Relaxed structures from a DFT study of H at the Σ3 (112)[1-10] symmetric tilt grain boundary in fcc Al

They can include metastable forms and reference structures, such as a clean host or a free molecule. Learned potentials proposed many of the starting structures, and made any amorphous part.

A slab (Al128H), relaxed in r2SCAN with the first 16 atoms held:
129
Lattice="5.6493 6.9189 0 -5.6493 6.9189 0 0 0 38.37" pbc="T T F"
Al -4.946 6.521 17.915
Al -2.121 6.521 17.915
Al 0.703 6.521 17.915
Al 3.528 6.521 17.915
Al -0.709 1.93 18.584
Al -3.533 8.849 18.584
Al -0.709 8.849 18.584
Al 2.116 8.849 18.584
Al -3.533 4.887 19.699
Al -0.709 4.887 19.699
Al 2.116 4.887 19.699
Al -0.709 11.806 19.699
Al -2.121 2.717 20.74
Al 0.703 2.718 20.74
Al -2.121 9.636 20.74
Al 0.703 9.636 20.74
H -3.496 8.585 5.398
Al 0.73 1.984 6.454
Al -2.085 8.905 6.456
Al 0.719 8.889 6.46
Al 3.569 8.888 6.46
Al -0.686 4.231 7.236
Al -0.682 11.149 7.236
Al 2.139 11.151 7.235
Al 2.143 4.259 7.267
Al -4.93 6.54 7.938
Al -2.094 6.537 7.94
Al 0.72 6.541 7.941
Al 3.555 6.542 7.944
Al -0.697 1.944 8.906
Al -3.506 8.852 8.851
Al -0.664 8.865 8.907
Al 2.144 8.859 8.887
Al 0.725 4.239 9.696
Al -2.103 4.255 9.709
Al -2.095 11.159 9.696
Al 0.735 11.176 9.709
Al -3.514 6.575 10.449
Al -0.687 6.553 10.461
Al 2.136 6.554 10.458
Al 4.961 6.554 10.462
Al 0.725 1.934 11.309
Al -2.106 8.855 11.308
Al 0.721 8.855 11.303
Al 3.547 8.854 11.303
Al 2.128 4.247 12.114
Al -0.7 4.25 12.126
Al -0.694 11.169 12.127
Al 2.128 11.172 12.12
Al 0.711 6.55 12.926
Al 3.536 6.549 12.926
Al -4.935 6.552 12.935
Al -2.113 6.552 12.935
Al -0.697 1.933 13.746
Al -0.703 8.854 13.745
Al 2.125 8.851 13.748
Al -3.524 8.856 13.752
Al -2.112 4.238 14.564
Al 0.71 4.242 14.565
Al -2.116 11.161 14.566
Al 0.707 11.157 14.563
Al -3.53 6.543 15.408
Al -0.704 6.545 15.406
Al 2.12 6.54 15.404
Al 4.945 6.545 15.404
Al 0.705 1.927 16.172
Al -2.119 8.847 16.172
Al 0.706 8.843 16.172
Al 3.53 8.844 16.172
Al -0.703 4.228 16.989
Al 2.12 4.227 16.994
Al -0.703 11.145 16.988
Al 2.121 11.144 16.99
Al -3.533 7.294 21.239
Al -0.708 7.293 21.239
Al 2.118 7.294 21.242
Al 4.941 7.294 21.241
Al -2.123 5.055 22.186
Al 0.701 5.055 22.187
Al 3.527 5.055 22.188
Al 0.701 11.973 22.187
Al -0.709 2.734 23.097
Al 2.116 2.733 23.096
Al -0.709 9.654 23.096
Al 2.115 9.654 23.098
Al -4.945 7.348 23.781
Al -2.12 7.347 23.781
Al 0.705 7.348 23.781
Al 3.53 7.347 23.782
Al -3.529 5.06 24.639
Al -0.704 5.06 24.638
Al 2.12 5.059 24.64
Al -0.705 11.978 24.638
Al -2.117 2.75 25.508
Al 0.707 2.75 25.508
Al -2.116 9.67 25.508
Al 0.707 9.669 25.509
Al -3.526 7.37 26.263
Al -0.701 7.369 26.262
Al 2.123 7.369 26.262
Al 4.947 7.368 26.262
Al -2.105 5.056 27.09
Al 0.718 5.056 27.091
Al 3.544 5.057 27.091
Al 0.718 11.975 27.09
Al -0.694 2.756 27.956
Al 2.13 2.755 27.955
Al -0.694 9.675 27.957
Al 2.13 9.674 27.957
Al -4.926 7.365 28.695
Al -2.1 7.365 28.696
Al 0.724 7.366 28.696
Al 3.549 7.366 28.696
Al -3.509 5.053 29.508
Al -0.683 5.055 29.509
Al 2.141 5.054 29.508
Al -0.684 11.974 29.509
Al -2.104 2.736 30.477
Al 0.719 2.736 30.475
Al -2.104 9.655 30.476
Al 0.72 9.656 30.479
Al -3.51 7.347 31.149
Al 2.14 7.35 31.15
Al 4.962 7.349 31.153
Al -0.685 7.35 31.151
Al -2.095 5.091 31.944
Al 0.726 5.091 31.944
Al 3.553 5.093 31.943
Al 0.726 12.01 31.944

A slab (Al128H), relaxed in r2SCAN with the first 16 atoms held:
129
Lattice="5.6493 6.9189 0 -5.6493 6.9189 0 0 0 38.37" pbc="T T F"
Al -4.946 6.521 17.915
Al -2.121 6.521 17.915
Al 0.703 6.521 17.915
Al 3.528 6.521 17.915
Al -0.709 1.93 18.584
Al -3.533 8.849 18.584
Al -0.709 8.849 18.584
Al 2.116 8.849 18.584
Al -3.533 4.887 19.699
Al -0.709 4.887 19.699
Al 2.116 4.887 19.699
Al -0.709 11.806 19.699
Al -2.121 2.717 20.74
Al 0.703 2.718 20.74
Al -2.121 9.636 20.74
Al 0.703 9.636 20.74
H 0.699 1.555 4.877
Al 0.734 2.034 6.4
Al -1.999 8.926 6.5
Al 0.725 8.92 6.476
Al 3.449 8.923 6.498
Al -0.695 4.239 7.218
Al 2.15 4.24 7.221
Al -0.667 11.192 7.266
Al 2.119 11.193 7.266
Al -2.101 6.55 7.92
Al 0.724 6.537 7.946
Al 3.55 6.554 7.921
Al -4.925 6.561 7.988
Al -0.687 1.929 8.856
Al -3.503 8.851 8.86
Al -0.681 8.862 8.91
Al 2.137 8.861 8.911
Al -2.1 4.246 9.696
Al 0.727 4.23 9.672
Al -2.096 11.165 9.695
Al 0.727 11.167 9.718
Al -0.689 6.549 10.459
Al 2.134 6.549 10.458
Al -3.508 6.565 10.462
Al 4.953 6.566 10.459
Al 0.721 1.936 11.298
Al -2.109 8.86 11.306
Al 0.721 8.85 11.319
Al 3.552 8.859 11.305
Al -0.694 4.249 12.114
Al 2.124 4.248 12.114
Al -0.702 11.176 12.13
Al 2.132 11.176 12.128
Al 0.712 6.548 12.928
Al -4.939 6.554 12.931
Al -2.109 6.553 12.935
Al 3.533 6.554 12.934
Al -0.698 1.937 13.746
Al -3.528 8.857 13.747
Al -0.702 8.854 13.748
Al 2.126 8.853 13.747
Al -2.115 4.24 14.562
Al 0.707 4.243 14.565
Al -2.12 11.16 14.564
Al 0.708 11.157 14.562
Al -3.53 6.544 15.405
Al -0.706 6.543 15.404
Al 2.118 6.543 15.404
Al 4.944 6.544 15.407
Al 0.704 1.929 16.172
Al -2.12 8.846 16.174
Al 0.705 8.847 16.17
Al 3.53 8.847 16.174
Al -0.704 4.229 16.991
Al 2.12 4.229 16.992
Al -0.707 11.146 16.987
Al 2.122 11.146 16.989
Al -3.533 7.294 21.239
Al -0.708 7.294 21.24
Al 2.116 7.293 21.242
Al 4.942 7.294 21.241
Al -2.122 5.054 22.186
Al 0.702 5.055 22.189
Al 3.525 5.054 22.188
Al 0.702 11.974 22.186
Al -0.709 2.732 23.096
Al 2.117 2.734 23.096
Al -0.709 9.653 23.096
Al 2.116 9.653 23.096
Al -4.943 7.347 23.78
Al -2.118 7.347 23.78
Al 0.706 7.347 23.781
Al 3.53 7.347 23.782
Al -3.528 5.059 24.638
Al -0.704 5.059 24.638
Al 2.121 5.058 24.639
Al -0.706 11.978 24.639
Al 0.708 2.748 25.507
Al -2.116 2.75 25.507
Al -2.116 9.669 25.508
Al 0.708 9.668 25.508
Al -3.525 7.368 26.262
Al -0.7 7.368 26.262
Al 2.124 7.367 26.261
Al 4.948 7.368 26.261
Al -2.105 5.055 27.09
Al 0.719 5.054 27.09
Al 3.544 5.055 27.09
Al 0.72 11.973 27.09
Al -0.694 2.754 27.955
Al 2.132 2.754 27.955
Al -0.693 9.673 27.956
Al 2.132 9.672 27.954
Al -4.924 7.363 28.694
Al -2.099 7.365 28.695
Al 0.725 7.365 28.694
Al 3.548 7.364 28.695
Al -3.506 5.052 29.506
Al -0.684 5.053 29.507
Al 2.142 5.054 29.508
Al -0.683 11.971 29.507
Al -2.104 2.735 30.475
Al 0.721 2.734 30.474
Al -2.103 9.654 30.477
Al 0.722 9.653 30.476
Al -3.509 7.347 31.147
Al -0.685 7.348 31.149
Al 4.964 7.347 31.148
Al 2.141 7.348 31.15
Al -2.095 5.09 31.944
Al 0.728 5.09 31.94
Al 3.554 5.091 31.944
Al 0.729 12.008 31.941

A slab (Al128H), relaxed in r2SCAN with the first 16 atoms held:
129
Lattice="5.6493 6.9189 0 -5.6493 6.9189 0 0 0 38.37" pbc="T T F"
Al -4.946 6.521 17.915
Al -2.121 6.521 17.915
Al 0.703 6.521 17.915
Al 3.528 6.521 17.915
Al -0.709 1.93 18.584
Al -3.533 8.849 18.584
Al -0.709 8.849 18.584
Al 2.116 8.849 18.584
Al -3.533 4.887 19.699
Al -0.709 4.887 19.699
Al 2.116 4.887 19.699
Al -0.709 11.806 19.699
Al -2.121 2.717 20.74
Al 0.703 2.718 20.74
Al -2.121 9.636 20.74
Al 0.703 9.636 20.74
H -2.129 8.481 4.877
Al -2.087 8.954 6.401
Al 0.625 2.005 6.499
Al 0.827 8.926 6.499
Al 3.551 8.921 6.476
Al 2.129 4.239 7.218
Al -0.673 11.161 7.222
Al -0.706 4.274 7.266
Al 2.157 11.193 7.266
Al 0.723 6.549 7.921
Al 3.548 6.537 7.946
Al -4.924 6.555 7.921
Al -2.101 6.561 7.987
Al -0.688 1.943 8.912
Al -3.512 8.849 8.857
Al -0.677 8.851 8.86
Al 2.143 8.862 8.909
Al -2.098 4.248 9.718
Al 0.725 4.246 9.697
Al -2.097 11.149 9.671
Al 0.729 11.166 9.696
Al 2.136 6.548 10.458
Al 4.959 6.549 10.457
Al -3.52 6.567 10.459
Al -0.684 6.565 10.462
Al 0.728 1.941 11.306
Al -2.103 8.855 11.298
Al 0.716 8.86 11.305
Al 3.546 8.85 11.319
Al 2.131 4.249 12.114
Al -0.692 4.258 12.128
Al -0.701 11.167 12.115
Al 2.123 11.176 12.13
Al 3.537 6.548 12.928
Al -4.941 6.554 12.935
Al -2.114 6.555 12.931
Al 0.716 6.553 12.935
Al -0.699 1.934 13.747
Al -3.523 8.856 13.746
Al -0.704 8.857 13.747
Al 2.123 8.854 13.748
Al -2.116 4.238 14.562
Al 0.71 4.24 14.562
Al -2.117 11.162 14.565
Al 0.705 11.16 14.565
Al -3.53 6.544 15.407
Al -0.705 6.544 15.405
Al 2.119 6.543 15.404
Al 4.943 6.543 15.404
Al 0.706 1.928 16.174
Al -2.12 8.848 16.172
Al 0.705 8.847 16.174
Al 3.53 8.847 16.17
Al -0.702 4.227 16.988
Al 2.12 4.229 16.991
Al -0.704 11.148 16.992
Al 2.118 11.146 16.988
Al -3.532 7.294 21.241
Al -0.708 7.293 21.239
Al 2.117 7.294 21.24
Al 4.941 7.293 21.242
Al -2.123 5.055 22.186
Al 0.702 5.055 22.186
Al 3.527 5.055 22.189
Al 0.701 11.973 22.188
Al -0.708 2.734 23.096
Al 2.116 2.732 23.095
Al -0.708 9.653 23.096
Al 2.116 9.653 23.096
Al -4.944 7.347 23.782
Al -2.119 7.347 23.78
Al 0.706 7.347 23.78
Al 3.531 7.347 23.781
Al -3.53 5.059 24.639
Al -0.704 5.059 24.638
Al 2.12 5.059 24.638
Al -0.704 11.977 24.639
Al -2.116 2.749 25.508
Al 0.708 2.75 25.507
Al -2.116 9.667 25.507
Al 0.708 9.669 25.508
Al -3.526 7.368 26.261
Al -0.7 7.368 26.262
Al 2.124 7.368 26.262
Al 4.949 7.366 26.261
Al -2.105 5.054 27.09
Al 0.72 5.055 27.09
Al 3.544 5.054 27.09
Al 0.719 11.974 27.09
Al -0.693 2.753 27.954
Al 2.131 2.754 27.955
Al -0.693 9.673 27.955
Al 2.132 9.673 27.956
Al -4.925 7.364 28.694
Al -2.099 7.363 28.694
Al 0.725 7.365 28.695
Al 3.55 7.364 28.694
Al -3.508 5.052 29.507
Al -0.681 5.052 29.506
Al 2.141 5.053 29.507
Al -0.682 11.973 29.507
Al -2.103 2.734 30.476
Al 0.721 2.735 30.474
Al -2.104 9.653 30.474
Al 0.722 9.654 30.477
Al -3.51 7.347 31.148
Al -0.684 7.347 31.147
Al 2.139 7.348 31.149
Al 4.966 7.348 31.15
Al -2.095 5.089 31.941
Al 0.73 5.09 31.944
Al 3.553 5.09 31.94
Al 0.729 12.01 31.944

A slab (Al128H), relaxed in r2SCAN with the first 16 atoms held:
129
Lattice="5.6493 6.9189 0 -5.6493 6.9189 0 0 0 38.37" pbc="T T F"
Al -4.946 6.521 17.915
Al -2.121 6.521 17.915
Al 0.703 6.521 17.915
Al 3.528 6.521 17.915
Al -0.709 1.93 18.584
Al -3.533 8.849 18.584
Al -0.709 8.849 18.584
Al 2.116 8.849 18.584
Al -3.533 4.887 19.699
Al -0.709 4.887 19.699
Al 2.116 4.887 19.699
Al -0.709 11.806 19.699
Al -2.121 2.717 20.74
Al 0.703 2.718 20.74
Al -2.121 9.636 20.74
Al 0.703 9.636 20.74
Al 0.725 1.976 6.459
Al -2.098 8.897 6.457
Al 0.727 8.895 6.456
Al 3.548 8.895 6.458
Al -0.688 4.236 7.239
Al 2.137 4.237 7.236
Al -0.688 11.155 7.236
Al 2.136 11.155 7.238
Al -4.928 6.54 7.937
Al -2.103 6.54 7.936
Al 0.722 6.54 7.936
Al 3.546 6.54 7.936
Al -0.686 1.942 8.888
Al -3.511 8.862 8.887
Al -0.686 8.862 8.887
Al 2.138 8.861 8.888
Al -2.101 4.25 9.7
Al 0.724 4.251 9.699
Al -2.1 11.17 9.698
Al 0.723 11.17 9.698
Al -3.517 6.562 10.459
Al -0.691 6.561 10.459
Al 2.133 6.562 10.46
Al 4.956 6.561 10.459
Al 0.718 1.941 11.304
Al -2.106 8.861 11.303
Al 0.719 8.86 11.304
Al 3.543 8.858 11.304
Al -0.701 4.258 12.121
Al 2.124 4.257 12.121
Al -0.701 11.177 12.121
Al 2.123 11.176 12.122
Al -4.941 6.557 12.93
Al -2.116 6.558 12.93
Al 0.708 6.557 12.93
Al 3.532 6.557 12.93
Al -0.703 1.937 13.746
Al -3.529 8.857 13.746
Al -0.703 8.857 13.745
Al 2.121 8.856 13.745
Al -2.12 4.244 14.561
Al 0.706 4.244 14.562
Al -2.118 11.164 14.562
Al 0.705 11.163 14.561
Al -3.533 6.546 15.405
Al -0.707 6.545 15.404
Al 2.117 6.546 15.406
Al 4.941 6.545 15.404
Al 0.704 1.929 16.172
Al -2.122 8.849 16.172
Al 0.703 8.849 16.171
Al 3.528 8.849 16.171
Al -0.704 4.228 16.99
Al 2.12 4.229 16.989
Al -0.705 11.146 16.989
Al 2.12 11.147 16.989
Al -3.532 7.297 21.249
Al -0.706 7.296 21.245
Al 2.115 7.296 21.246
Al 4.94 7.297 21.249
Al -2.123 5.055 22.188
Al 0.7 5.054 22.191
Al 3.525 5.055 22.191
Al 0.7 11.972 22.189
Al -0.711 2.736 23.097
Al 2.117 2.736 23.098
Al -0.709 9.65 23.099
Al 2.114 9.65 23.099
Al -4.946 7.348 23.782
Al -2.122 7.347 23.789
Al 0.704 7.343 23.792
Al 3.528 7.347 23.787
Al -3.532 5.057 24.645
Al -0.707 5.058 24.645
Al 2.119 5.058 24.644
Al -0.705 11.978 24.645
Al 0.706 2.749 25.506
Al -2.12 2.751 25.513
Al -2.118 9.669 25.514
Al 0.707 9.666 25.515
Al -3.526 7.368 26.261
Al -0.699 7.363 26.274
Al 2.118 7.364 26.273
Al 4.943 7.37 26.258
Al -2.108 5.058 27.096
Al 0.715 5.054 27.106
Al 3.539 5.057 27.095
Al 0.715 11.976 27.091
Al -0.698 2.753 27.955
Al 2.127 2.754 27.954
Al -0.694 9.677 27.962
Al 2.126 9.677 27.961
Al -4.932 7.368 28.696
Al -2.105 7.37 28.701
Al 0.721 7.362 28.721
Al 3.544 7.37 28.701
Al -3.511 5.06 29.509
Al -0.685 5.051 29.527
Al 2.132 5.05 29.529
Al -0.695 11.979 29.51
Al 0.716 2.733 30.526
Al -2.113 2.75 30.471
Al -2.102 9.668 30.468
Al 0.716 9.681 30.492
Al -3.508 7.358 31.142
Al 4.948 7.358 31.143
Al -0.698 7.38 31.174
Al 2.14 7.383 31.174
Al -2.133 5.125 31.948
Al 0.726 5.145 31.939
Al 3.571 5.125 31.953
Al 0.719 12.028 31.951
H 0.712 3.435 32.18
